Relaxed surfaces of TiZr3N4 (P-3m1)

Miller indices refer to the conventional cell with roughly a = 3.2 Å, c = 10.5 Å. A slab's termination, or an adsorbate's site, needn't be the most stable one. Unless it was free, the lattice is the bulk crystal's, which may come from another functional.

A (10-10) slab (16 N, 4 Ti and 12 Zr atoms), relaxed in r2SCAN:
32
Lattice="3.1517 0 0 0 10.6144 0 0 0 26.8275" pbc="T T F"
Zr 1.576 2.448 7.73
N 0 3.943 8.333
N 0 1.098 8.527
Zr 1.576 5.182 9.309
Ti 1.576 0.088 9.577
N 0 6.54 10.128
Zr 0 2.585 10.292
N 0 9.466 10.289
Zr 1.576 8.009 10.997
N 1.576 4.026 11.112
N 1.576 1.178 11.219
Zr 0 5.329 12.05
Ti 0 10.574 12.127
N 1.576 6.617 12.917
N 1.576 9.413 12.927
Zr 1.576 2.596 13.017
Zr 0 8.018 13.811
N 0 1.201 13.901
N 0 3.997 13.911
Ti 1.576 0.041 14.7
Zr 1.576 5.285 14.777
N 0 9.436 15.608
N 0 6.589 15.716
Zr 0 2.605 15.831
N 1.576 1.149 16.539
Zr 1.576 8.029 16.535
N 1.576 4.075 16.7
Ti 0 10.526 17.251
Zr 0 5.432 17.518
N 1.576 9.516 18.301
N 1.576 6.672 18.495
Zr 0 8.166 19.098

A (10-11) slab (32 N, 8 Ti and 24 Zr atoms), relaxed in r2SCAN:
64
Lattice="6.3033 0 0 1.5758 10.9597 0 0 0 25.5737" pbc="T T F"
Zr 6.303 5.258 7.595
Zr 1.599 2.086 7.866
Zr 4.705 2.088 7.863
N 3.152 0.572 8.309
N 6.302 0.606 8.345
N 1.45 6.147 8.653
N 4.854 6.144 8.654
N 6.303 3.457 8.796
N 3.151 3.312 8.884
Ti 3.155 10.317 9.102
Ti 6.3 10.326 9.102
N 1.579 8.945 9.479
N 4.724 8.941 9.479
Zr 3.151 7.307 9.742
Zr 6.302 7.382 9.875
Zr 1.617 4.442 10.041
Zr 4.687 4.44 10.042
Zr 3.151 1.584 10.441
Zr 6.304 1.633 10.409
N 3.152 10.95 10.961
N 6.303 10.954 10.959
N 3.152 5.487 11.265
N 6.304 5.47 11.292
Ti 4.713 9.545 11.55
Ti 1.59 9.561 11.529
N 1.583 2.745 11.612
N 4.72 2.744 11.611
N 3.15 8.223 12.002
N 6.305 8.226 12.025
Zr 1.586 6.643 12.5
Zr 4.716 6.638 12.503
Zr 3.151 3.782 12.786
Zr 6.304 3.779 12.787
Zr 1.565 0.918 13.074
Zr 4.739 0.923 13.07
N 4.726 10.294 13.548
N 1.578 10.297 13.571
N 1.569 4.816 13.962
N 4.735 4.817 13.963
Ti 3.138 8.959 14.045
Ti 6.318 8.976 14.024
N 3.151 2.091 14.282
N 6.303 2.074 14.309
N 1.575 7.57 14.613
N 4.728 7.567 14.614
Zr 6.304 5.977 15.132
Zr 3.151 5.928 15.165
Zr 1.535 3.119 15.533
Zr 4.768 3.121 15.532
Zr 3.153 0.179 15.698
Zr 6.304 0.254 15.832
N 3.149 9.576 16.095
N 6.307 9.579 16.094
Ti 1.572 8.204 16.472
Ti 4.73 8.195 16.472
N 6.304 4.249 16.69
N 3.152 4.104 16.778
N 1.702 1.414 16.92
N 4.601 1.417 16.92
N 3.153 6.955 17.229
N 6.303 6.989 17.265
Zr 1.552 5.475 17.708
Zr 4.75 5.473 17.71
Zr 3.152 2.303 17.978

A (01-11) slab (32 N, 8 Ti and 24 Zr atoms), relaxed in r2SCAN:
64
Lattice="6.3033 0 0 -1.5758 10.9597 0 0 0 25.5737" pbc="T T F"
Zr 1.6 2.75 7.902
Zr 4.703 2.751 7.9
Ti -1.576 10.958 7.96
N 3.152 4.33 8.134
N 0 4.309 8.186
Zr 1.575 5.726 8.838
Zr 4.729 5.723 8.843
N -0.131 10.1 8.803
N 3.284 10.102 8.803
N 3.153 1.662 9.047
N 0 1.588 9.064
N 0.002 7.237 9.316
N 3.15 7.237 9.311
Zr 1.576 8.919 9.723
Zr 4.726 8.806 9.886
Ti 1.656 0.695 10.181
Ti 4.65 0.696 10.181
Zr 0.001 3.392 10.405
Zr 3.151 3.433 10.441
N 1.579 5.037 10.863
N 4.724 5.035 10.868
N 1.575 10.714 11.302
N 4.728 10.736 11.369
Zr 0.008 6.508 11.467
Zr 3.143 6.517 11.473
N 1.586 2.283 11.657
N 4.717 2.283 11.657
N 1.572 7.987 11.972
N 4.73 7.979 12.004
Zr 0.01 9.572 12.512
Zr 3.142 9.574 12.513
Ti 0.002 1.346 12.778
Ti 3.15 1.373 12.796
Zr 1.566 4.107 13.062
Zr 4.737 4.104 13.06
N 0.003 5.692 13.601
N 3.149 5.7 13.569
N 1.566 0.436 13.916
N 4.738 0.436 13.917
Zr 1.568 7.171 14.107
Zr 4.736 7.161 14.101
N 3.151 2.943 14.204
N 0.001 2.964 14.272
N -0.003 8.642 14.711
N 3.155 8.644 14.706
Zr 4.728 10.246 15.132
Zr 1.575 10.287 15.169
Ti 1.496 2.023 15.393
Ti 4.806 2.023 15.392
Zr 3.153 4.873 15.687
Zr 0 4.76 15.85
N 1.574 6.442 16.257
N 4.729 6.442 16.263
N -0.001 1.057 16.527
N 3.152 1.131 16.509
Zr 0.001 7.953 16.736
Zr 3.151 7.955 16.731
N 1.707 3.579 16.77
N 4.596 3.577 16.77
N 4.728 9.349 17.439
N 1.576 9.37 17.388
Ti 3.151 2.721 17.614
Zr -0.024 10.928 17.672
Zr 3.176 10.928 17.673

A (10-12) slab (20 N, 5 Ti and 15 Zr atoms), relaxed in r2SCAN:
40
Lattice="3.1517 0 0 0 11.9358 0 0 0 27.5197" pbc="T T F"
N 0 2.414 7.638
Zr 0 0.54 8.553
Zr 1.576 3.346 8.593
N 1.576 10.847 8.692
N 1.576 7.985 9.208
Ti 0 9.429 9.167
Zr 0 6.393 9.401
N 1.576 1.494 9.872
N 0 4.23 10.189
Zr 1.576 11.323 10.964
N 0 9.621 11.128
Zr 0 2.295 11.259
Ti 1.576 8.133 11.405
N 0 6.719 11.614
Zr 1.576 5.043 11.705
N 0 0.243 12.374
N 1.576 2.959 12.707
Zr 0 10.054 13.365
N 1.576 8.382 13.519
Zr 1.576 0.975 13.76
Ti 0 6.943 13.76
N 1.576 5.503 14.001
Zr 0 3.832 14.155
N 1.576 10.926 14.813
N 0 1.706 15.145
Zr 1.576 8.842 15.815
N 0 7.166 15.906
Ti 1.576 5.753 16.114
Zr 0 11.59 16.261
N 0 4.265 16.392
Zr 1.576 2.562 16.555
N 0 9.655 17.331
N 1.576 0.455 17.647
Zr 0 7.493 18.119
N 1.576 5.9 18.311
Ti 0 4.456 18.352
N 1.576 3.038 18.828
Zr 1.576 10.539 18.927
Zr 0 1.409 18.967
N 0 11.471 19.882
